Relaxed surfaces of RbCsNaFeF6 (F-43m)

Miller indices refer to the conventional cell with roughly a = 8.6 Å. A slab's termination, or an adsorbate's site, needn't be the most stable one. Unless it was free, the lattice is the bulk crystal's, which may come from another functional.

A (310) slab (8 Cs, 48 F, 8 Fe, 8 Na and 8 Rb atoms), relaxed in r2SCAN+U:
80
Lattice="8.5917 0 0 0 13.5846 0 0 0 27.1263" pbc="T T F"
F 4.31 6.522 8.141
F 0.068 13.078 8.441
Cs 6.544 1.449 8.724
F 2.367 8.222 8.872
F 6.23 8.181 8.861
Na 0 8.481 8.926
Fe 4.297 8.149 9.031
Rb 1.958 1.429 9.054
F 8.543 3.382 9.378
F 4.285 10.007 9.424
F 4.264 3.231 9.628
F 0.057 10.47 9.671
Cs 2.103 5.33 9.917
Rb 6.406 5.342 10.121
Fe 0.016 12.312 10.18
F 6.633 12.366 10.238
Na 4.305 12.126 10.312
F 1.994 12.348 10.254
F 4.283 0.816 10.817
F 4.287 7.505 10.801
F 8.577 0.57 10.904
F 8.588 7.387 10.905
F 2.336 2.702 11.535
Fe 4.291 2.673 11.482
F 6.24 2.674 11.467
Na 8.568 2.754 11.539
Rb 2.129 9.603 11.544
Cs 6.468 9.589 11.552
F 4.294 4.549 12.048
F 0.001 11.68 12.077
F 0.008 4.95 12.188
F 4.306 11.467 12.476
Fe 0.018 6.799 12.784
F 1.965 6.783 12.77
F 6.653 6.802 12.799
Rb 6.471 0.011 12.915
Na 4.291 6.749 12.911
Cs 2.146 0.005 12.951
F 4.316 2.053 13.332
F 0.038 8.652 13.409
F 4.334 9.009 13.717
F 0.02 2.023 13.794
Rb 2.175 4.065 14.211
Cs 6.442 4.071 14.175
Na 8.587 10.912 14.216
F 2.357 10.859 14.327
Fe 4.314 10.862 14.342
F 6.26 10.878 14.356
F 0.011 6.194 14.65
F 4.303 12.711 14.939
F 4.296 5.981 15.05
F 8.589 13.112 15.078
Na 4.272 1.323 15.586
F 6.632 1.374 15.591
Fe 8.587 1.403 15.644
Cs 2.173 8.071 15.574
Rb 6.425 8.058 15.583
F 1.944 1.402 15.659
F 4.281 3.506 16.222
F 4.292 10.274 16.221
F 8.579 3.261 16.309
F 8.583 10.156 16.325
Na 0.009 5.535 16.815
F 2.337 5.295 16.888
Fe 4.312 5.349 16.946
F 6.29 5.312 16.872
Rb 2.109 12.32 17.005
Cs 6.399 12.331 17.209
F 8.559 0.846 17.499
F 4.353 7.191 17.456
F 4.248 0.695 17.748
F 8.58 7.654 17.702
Rb 6.253 2.647 18.072
Fe 0.002 9.512 18.095
Na 4.295 9.179 18.2
F 6.663 9.439 18.255
F 1.934 9.48 18.266
Cs 2.248 2.627 18.402
F 4.364 4.583 18.685
F 0.015 11.14 18.984

A (111) slab (6 Cs, 36 F, 6 Fe, 6 Na and 6 Rb atoms), relaxed in r2SCAN+U with the first 22 atoms held:
60
Lattice="6.0752 0 0 0 10.5226 0 0 0 31.2612" pbc="T T F"
Na 0 3.508 13.15
Na 3.038 8.769 13.15
Cs 0 0 14.39
Cs 3.038 5.261 14.39
F 3.038 0.157 14.501
F 1.655 2.552 14.501
F 4.421 2.552 14.501
F 0 5.418 14.501
F 1.383 7.814 14.501
F 4.692 7.814 14.501
Fe 3.038 1.754 15.631
Fe 0 7.015 15.631
F 1.655 0.955 16.76
F 4.421 0.955 16.76
F 3.038 3.351 16.76
F 1.383 6.217 16.76
F 4.692 6.217 16.76
F 0 8.612 16.76
Rb 0 3.508 16.871
Rb 3.038 8.769 16.871
Na 0 0 18.111
Na 3.038 5.261 18.111
Na 3.038 1.75 8.627
Cs 3.038 8.613 9.334
Cs 0 3.67 9.407
F 1.373 0.823 9.481
F 4.702 0.823 9.481
F 3.038 3.639 9.543
F 1.66 6.031 9.645
F 4.415 6.031 9.645
F 0 8.955 9.587
Fe 0 0.004 10.635
Fe 3.038 5.255 10.707
F 0 1.635 11.733
F 1.653 4.396 11.813
F 4.422 4.396 11.813
F 3.038 6.861 11.841
Rb 0 7.038 11.814
F 1.415 9.772 11.766
F 4.66 9.772 11.766
Rb 3.038 1.748 12.015
Cs 0 7.025 19.302
Cs 3.038 1.724 19.42
F 0 1.923 19.414
F 1.38 4.341 19.43
F 4.696 4.341 19.43
F 3.038 7.137 19.533
F 1.641 9.526 19.515
F 4.434 9.526 19.515
Fe 0 3.518 20.584
Fe 3.038 8.751 20.674
Rb 3.038 5.047 21.62
Rb 0 0.204 21.707
F 1.363 2.759 21.664
F 4.712 2.759 21.664
F 0 5.131 21.734
F 3.038 10.298 21.745
F 1.671 7.918 21.816
F 4.405 7.918 21.816
Na 0 7.006 22.699

A (110) slab (4 Cs, 24 F, 4 Fe, 4 Na and 4 Rb atoms), relaxed in r2SCAN+U:
40
Lattice="6.0752 0 0 0 8.5917 0 0 0 28.259" pbc="T T F"
F 1.618 0.063 8.348
F 4.457 0.063 8.348
Cs 0 6.52 9.35
Fe 3.038 0.014 9.57
F 3.038 6.584 9.637
Rb 0 1.892 9.655
F 3.038 2.025 9.666
Na 3.038 4.292 9.819
F 1.66 8.559 11.033
F 4.415 8.559 11.033
F 1.341 4.288 11.148
F 4.734 4.288 11.148
F 0 6.253 12.538
Cs 3.038 2.119 12.641
F 0 2.349 12.598
Fe 0 4.307 12.567
Rb 3.038 6.505 12.605
Na 0 8.576 12.639
F 1.394 4.318 13.932
F 4.681 4.318 13.932
F 1.643 0.022 14.327
F 4.432 0.022 14.327
Na 3.038 4.281 15.621
Cs 0 6.416 15.617
Fe 3.038 0.013 15.692
F 3.038 1.958 15.719
Rb 0 2.21 15.655
F 3.038 6.647 15.66
F 1.697 8.587 17.111
F 4.378 8.587 17.111
F 1.377 4.265 17.227
F 4.698 4.265 17.227
Na 0 0.001 18.439
F 0 2.292 18.624
Rb 3.038 6.191 18.603
F 0 6.325 18.592
Fe 0 4.314 18.689
Cs 3.038 2.227 18.914
F 1.419 4.365 19.911
F 4.656 4.365 19.911

A (210) slab (6 Cs, 36 F, 6 Fe, 6 Na and 6 Rb atoms), relaxed in r2SCAN+U with the first 29 atoms held:
60
Lattice="8.5917 0 0 4.2958 9.6058 0 0 0 28.61" pbc="T T F"
Fe 4.296 5.763 11.861
F 6.252 5.763 11.861
Na 8.592 5.763 11.861
F 10.932 5.763 11.861
F 4.296 0.875 12.032
F 4.296 7.513 12.735
Rb 2.148 2.882 12.821
Cs 6.444 2.882 12.821
F 8.592 7.856 12.907
F 4.296 4.889 13.61
Na 0 0 13.782
F 2.34 0 13.782
Fe 4.296 0 13.782
F 6.252 0 13.782
F 8.592 4.717 13.953
F 4.296 1.749 14.656
Rb 6.444 6.724 14.742
Cs 10.74 6.724 14.742
F 8.592 2.093 14.828
F 8.592 8.731 15.531
F 1.956 3.842 15.703
Na 4.296 3.842 15.703
F 6.636 3.842 15.703
Fe 8.592 3.842 15.703
F 4.296 8.559 15.875
F 8.592 5.592 16.578
Cs 2.148 0.961 16.663
Rb 6.444 0.961 16.663
F 4.296 5.935 16.749
F 8.522 3.01 8.322
Cs 10.607 4.951 8.935
F 8.518 0.226 9.15
Rb 6.647 4.862 9.227
F 8.604 6.726 9.834
Fe 8.575 1.942 9.9
F 2.001 2.001 9.939
F 6.553 1.995 9.963
F 4.304 6.574 10.11
Na 4.281 2.002 10.172
Cs 6.449 8.613 10.712
F 8.617 3.68 10.894
F 4.28 4.031 10.926
Rb 10.844 8.608 10.891
F 8.605 1.077 11.695
F 8.596 3.029 17.509
Na 8.591 7.838 17.55
F 10.879 7.64 17.587
F 6.263 7.65 17.571
F 4.346 2.891 17.706
Fe 4.272 7.698 17.654
F 12.823 9.464 18.384
Rb 2.352 4.865 18.531
F 4.322 0.21 18.739
Cs 6.424 4.942 18.794
F 4.245 6.756 19.29
Na 8.613 1.71 19.388
Fe 4.33 1.99 19.374
F 6.265 1.929 19.468
F 2.39 1.993 19.495
F 4.339 3.477 20.468

A (221) slab (8 Cs, 48 F, 8 Fe, 8 Na and 8 Rb atoms), relaxed in r2SCAN+U with the first 36 atoms held:
80
Lattice="6.0752 0 0 0 18.2257 0 0 0 29.2675" pbc="T T F"
F 1.383 1.564 12.358
F 4.692 1.564 12.358
Na 0 6.075 12.486
Fe 3.038 15.188 12.486
F 1.383 10.586 12.614
F 4.692 10.586 12.614
F 3.038 17.032 13.138
Cs 3.038 8.1 13.202
Rb 0 17.213 13.202
F 0 8.281 13.266
F 1.655 14.727 13.79
F 4.421 14.727 13.79
Na 3.038 1.013 13.918
Fe 0 10.125 13.918
F 1.655 5.524 14.046
F 4.421 5.524 14.046
Cs 0 3.038 14.634
F 0 11.969 14.57
Rb 3.038 12.15 14.634
F 3.038 3.219 14.698
F 1.383 9.664 15.222
F 4.692 9.664 15.222
Fe 3.038 5.063 15.35
Na 0 14.176 15.35
F 1.383 0.461 15.478
F 4.692 0.461 15.478
F 3.038 6.907 16.002
Rb 0 7.088 16.066
Cs 3.038 16.201 16.066
F 0 16.382 16.13
F 1.655 4.602 16.654
F 4.421 4.602 16.654
Fe 0 0 16.782
Na 3.038 9.113 16.782
F 1.655 13.624 16.91
F 4.421 13.624 16.91
F 1.611 7.669 8.479
F 4.464 7.669 8.479
Na 3.038 3.239 8.635
Cs 0 5.273 8.812
F 3.038 5.331 8.967
Fe 3.038 7.224 9.613
F 1.392 2.567 9.751
F 4.684 2.567 9.751
Cs 3.038 18.042 10.263
F 0 0.266 10.397
Rb 0 8.913 10.356
F 3.038 9.07 10.372
Fe 0 2.031 11.046
F 1.66 6.653 10.962
F 4.415 6.653 10.962
F 1.665 15.63 11.244
F 4.41 15.63 11.244
Na 3.038 11.086 11.321
F 0 3.903 11.686
Cs 0 13.339 11.658
Rb 3.038 4.096 11.85
F 3.038 13.251 11.882
Rb 3.038 1.705 17.407
F 0 1.921 17.432
Cs 0 11.115 17.446
F 3.038 11.306 17.578
Na 0 4.097 17.946
F 1.362 17.803 18.038
F 4.714 17.803 18.038
Fe 3.038 13.178 18.246
F 1.376 8.479 18.256
F 4.699 8.479 18.256
Rb 0 15.368 18.773
F 0 6.138 18.911
F 3.038 14.941 18.883
Cs 3.038 6.024 19.105
Fe 0 8.008 19.638
F 1.664 12.655 19.558
F 4.411 12.655 19.558
F 0 9.913 20.229
Rb 3.038 9.856 20.168
Na 0 11.988 20.674
F 1.422 7.655 20.811
F 4.653 7.655 20.811

A (100) slab (4 Cs, 24 F, 4 Fe, 4 Na and 4 Rb atoms), relaxed in r2SCAN+U with the first 20 atoms held:
40
Lattice="6.0752 0 0 0 6.0752 0 0 0 31.6074" pbc="T T F"
F 3.038 3.038 12.486
Rb 3.038 0 12.678
Cs 0 3.038 12.678
F 0 0 12.87
Fe 0 0 14.826
F 1.383 1.383 14.826
F 4.692 1.383 14.826
Na 3.038 3.038 14.826
F 1.383 4.692 14.826
F 4.692 4.692 14.826
F 0 0 16.782
Cs 3.038 0 16.974
Rb 0 3.038 16.974
F 3.038 3.038 17.166
Na 0 0 19.122
F 1.655 1.655 19.122
F 4.421 1.655 19.122
Fe 3.038 3.038 19.122
F 1.655 4.421 19.122
F 4.421 4.421 19.122
F 0 0 8.253
Cs 3.038 0 8.272
Rb 0 3.038 8.57
F 3.038 3.038 8.582
Na 0 0 10.478
F 1.664 1.649 10.52
F 4.411 1.649 10.52
Fe 3.038 3.038 10.53
F 1.664 4.426 10.52
F 4.411 4.426 10.52
F 3.038 3.038 21.09
Rb 3.038 0 21.323
Cs 0 3.038 21.305
F 0 0 21.358
Fe 0 0 23.254
F 1.354 1.327 23.436
F 4.721 1.327 23.436
F 1.354 4.748 23.436
F 4.721 4.748 23.436
Na 3.038 3.038 23.461

A (100) slab (8 Cs, 48 F, 8 Fe, 8 Na and 8 Rb atoms), relaxed in r2SCAN+U:
80
Lattice="8.5917 0 0 0 8.5917 0 0 0 33.5633" pbc="T T F"
Cs 6.444 2.148 8.201
F 4.22 0.249 8.367
F 0.075 4.046 8.367
Rb 2.148 2.148 8.501
Fe 4.279 0.013 10.263
F 2.307 0.08 10.327
F 6.251 0.109 10.281
F 4.304 2.067 10.283
F 8.583 2.228 10.283
F 1.989 4.216 10.327
F 6.636 4.187 10.281
Fe 0.016 4.283 10.263
F 0.044 6.2 10.344
F 4.251 6.687 10.344
Na 4.305 4.429 10.498
Na 8.583 8.459 10.498
F 4.31 0.065 12.235
F 8.577 4.231 12.235
Rb 2.148 6.444 12.426
Cs 6.444 6.444 12.424
Cs 2.148 2.148 12.512
Rb 6.444 2.148 12.472
F 4.294 4.319 12.702
F 0.001 8.568 12.702
Na 4.297 0.006 14.605
F 8.589 1.941 14.643
F 4.298 2.355 14.643
F 2.344 4.306 14.642
F 6.255 4.311 14.632
Na 8.591 4.29 14.605
F 4.304 6.266 14.633
F 8.583 6.622 14.633
F 1.952 8.582 14.642
F 6.633 8.577 14.632
Fe 4.3 4.311 14.655
Fe 8.588 8.576 14.655
F 4.304 4.311 16.605
F 8.584 8.576 16.605
Rb 2.148 2.148 16.787
Cs 6.444 2.148 16.779
Cs 2.148 6.444 16.784
Rb 6.444 6.444 16.778
F 4.288 0.016 16.959
F 0.008 4.28 16.959
F 2.337 0.015 18.932
Fe 4.292 0.016 18.908
F 6.248 0.01 18.921
F 4.287 1.97 18.931
F 0.009 2.326 18.931
Fe 0.004 4.28 18.908
F 1.959 4.281 18.932
F 6.639 4.286 18.921
F 0.002 6.237 18.92
F 4.293 6.651 18.92
Na 4.295 4.302 18.958
Na 0.001 8.586 18.958
F 4.297 0.023 20.862
F 8.59 4.273 20.862
Cs 2.148 2.148 21.139
Rb 6.444 2.148 21.136
Rb 2.148 6.444 21.091
Cs 6.444 6.444 21.051
F 4.281 4.361 21.328
F 0.015 8.527 21.328
Na 4.287 0.133 23.066
Na 0.009 4.163 23.066
F 8.547 1.904 23.218
F 4.34 2.392 23.218
F 6.284 4.376 23.237
F 6.603 8.512 23.237
Fe 4.312 4.309 23.3
F 2.34 4.405 23.283
F 4.287 6.363 23.28
F 0.009 6.524 23.28
F 1.956 8.483 23.283
Fe 8.576 8.579 23.3
Rb 6.444 6.444 25.063
F 4.371 4.545 25.197
F 8.517 8.342 25.197
Cs 2.148 6.444 25.364
